Relaxed structures: I-42d MgGeP2(001) on F-43m GaAs(110)

2 cells of MgGeP2(001) on 3 of GaAs(110), with [010] along [001]; the film is strained by +4.3% and −1.7% in the plane and −1.6% along its normal. The learned potential PET-MAD placed the film on the substrate, for up to three pairs of terminations. DFT then relaxed up to 6 Å on each side of the interface, with the rest of the substrate held and the rest of the film rigid, and the same atoms of each slab alone.

The interface (36 As, 36 Ga, 14 Ge, 14 Mg and 28 P atoms), relaxed in r2SCAN+rVV10:
128
Lattice="0 5.6497 0 -11.9848 0 0 0 0 56" pbc="T T F"
As -7.998 1.229 7.173
As -4.003 1.229 7.173
As -0.008 1.229 7.173
Ga -9.995 2.421 7.842
Ga -6 2.421 7.842
Ga -2.005 2.421 7.842
Ga -7.991 0.015 9.326
Ga -3.996 0.015 9.326
Ga -0.001 0.015 9.326
As -9.99 4.246 9.426
As -5.995 4.246 9.426
As -2 4.246 9.426
As -7.991 1.387 11.392
As -3.996 1.387 11.392
As -0.001 1.387 11.392
Ga -9.987 2.811 11.424
Ga -5.992 2.811 11.424
Ga -1.998 2.811 11.424
Ga -7.99 0 13.405
Ga -3.995 0 13.405
Ga 0 0 13.405
As -9.987 4.237 13.405
As -5.992 4.237 13.405
As -1.997 4.237 13.405
As -7.99 1.412 15.403
As -3.995 1.412 15.403
As 0 1.412 15.403
Ga -9.987 2.825 15.403
Ga -5.992 2.825 15.403
Ga -1.997 2.825 15.403
Ga -7.99 0 17.4
Ga -3.995 0 17.4
Ga 0 0 17.4
As -9.987 4.237 17.4
As -5.992 4.237 17.4
As -1.997 4.237 17.4
As -7.99 1.412 19.398
As -3.995 1.412 19.398
As 0 1.412 19.398
Ga -9.987 2.825 19.398
Ga -5.992 2.825 19.398
Ga -1.997 2.825 19.398
Ga -7.99 0 21.395
Ga -3.995 0 21.395
Ga 0 0 21.395
As -9.987 4.237 21.395
As -5.992 4.237 21.395
As -1.997 4.237 21.395
As -7.99 1.412 23.393
As -3.995 1.412 23.393
As 0 1.412 23.393
Ga -9.987 2.825 23.393
Ga -5.992 2.825 23.393
Ga -1.997 2.825 23.393
Ga -8.016 5.59 25.309
Ga -11.964 0.045 25.441
As -10.017 4.209 25.406
As -5.986 4.232 25.391
As -1.983 4.268 25.361
Ga -3.998 5.637 25.404
As -7.986 1.38 27.213
Ga -2.055 2.838 27.314
As -4.037 1.389 27.439
Ga -6.039 2.817 27.378
As -0.027 1.444 27.489
Ga -9.96 2.843 27.454
Ga -7.859 0.012 29.208
As -1.965 4.217 29.362
As -9.889 4.306 29.433
Ga -11.854 0.013 29.521
As -6.147 3.786 29.616
Ga -3.55 0.651 29.757
P -7.405 1.989 30.58
P -2.343 2.425 30.845
Ge -0.463 1.197 31.638
Mg -9.055 3.565 31.759
Mg -3.879 4.217 31.782
Ge -5.809 0.948 31.876
P -11.059 2.512 32.979
P -7.517 5.306 32.972
P -1.753 5.378 32.971
P -4.944 2.555 33.309
Mg -9.329 1.054 34.251
Ge -0.38 3.972 34.284
Mg -3.254 1.112 34.477
Ge -6.407 3.902 34.454
P -10.849 5.203 35.611
P -7.916 2.64 35.674
P -1.795 2.74 35.698
P -4.88 5.187 35.687
Mg -6.372 1.106 36.989
Mg -0.38 1.106 36.989
Ge -9.371 3.932 36.954
Ge -3.378 3.932 36.954
P -10.662 2.522 38.272
P -4.67 2.522 38.272
P -8.073 5.337 38.271
P -2.081 5.337 38.271
Ge -9.368 1.102 39.581
Ge -3.376 1.102 39.581
Mg -6.372 3.93 39.561
Mg -0.38 3.93 39.561
P -7.876 2.353 40.875
P -1.884 2.353 40.875
P -10.864 5.508 40.877
P -4.872 5.508 40.877
Ge -6.374 1.107 42.164
Ge -0.382 1.107 42.164
Mg -9.368 3.931 42.199
Mg -3.376 3.931 42.199
P -11.051 2.497 43.51
P -5.059 2.497 43.51
P -7.681 5.341 43.454
P -1.688 5.341 43.454
Mg -9.332 1.067 44.819
Mg -3.339 1.067 44.819
Ge -6.386 3.949 44.757
Ge -0.393 3.949 44.757
P -7.825 2.704 46.123
P -1.833 2.704 46.123
P -10.932 5.196 46.128
P -4.94 5.196 46.128
Ge -9.702 3.533 47.202
Ge -3.71 3.533 47.202
Mg -6.106 1.428 47.506
Mg -0.114 1.428 47.506
P -10.154 2.202 48.838
P -4.161 2.202 48.838

The strained slab of I-42d MgGeP2(001) alone (14 Ge, 14 Mg and 28 P atoms), relaxed in r2SCAN+rVV10:
56
Lattice="0 5.6497 0 -11.9848 0 0 0 0 32" pbc="T T F"
P -8.573 1.963 7.033
P -0.326 2.569 7.26
Mg -9.393 4.27 7.833
Ge -11.683 0.499 8.149
Ge -6.841 1.47 8.232
Mg -2.537 3.314 8.364
P -11.161 2.776 9.142
P -4.976 2.551 9.152
P -7.581 5.276 9.324
P -1.631 5.448 9.36
Mg -9.407 1.127 10.277
Mg -3.471 1.037 10.593
Ge -6.298 3.872 10.615
Ge -0.455 3.987 10.729
P -7.917 2.615 11.822
P -1.939 2.639 11.905
P -10.844 5.237 11.883
P -4.906 5.156 11.948
Mg -6.387 1.098 13.221
Mg -0.394 1.098 13.221
Ge -9.385 3.924 13.186
Ge -3.393 3.924 13.186
P -10.676 2.514 14.503
P -4.684 2.514 14.503
P -8.088 5.329 14.502
P -2.095 5.329 14.502
Ge -9.383 1.094 15.812
Ge -3.39 1.094 15.812
Mg -6.387 3.922 15.792
Mg -0.395 3.922 15.792
P -7.891 2.345 17.106
P -1.898 2.345 17.106
P -10.879 5.5 17.109
P -4.886 5.5 17.109
Ge -6.389 1.099 18.395
Ge -0.397 1.099 18.395
Mg -9.383 3.923 18.43
Mg -3.39 3.923 18.43
P -11.066 2.489 19.741
P -5.073 2.489 19.741
P -7.695 5.333 19.685
P -1.703 5.333 19.685
Ge -6.4 3.941 20.989
Ge -0.408 3.941 20.989
Mg -9.346 1.059 21.05
Mg -3.354 1.059 21.05
P -7.84 2.696 22.354
P -1.847 2.696 22.354
P -10.947 5.188 22.359
P -4.954 5.188 22.359
Ge -9.717 3.525 23.434
Ge -3.724 3.525 23.434
Mg -6.121 1.42 23.737
Mg -0.129 1.42 23.737
P -10.168 2.194 25.069
P -4.176 2.194 25.069
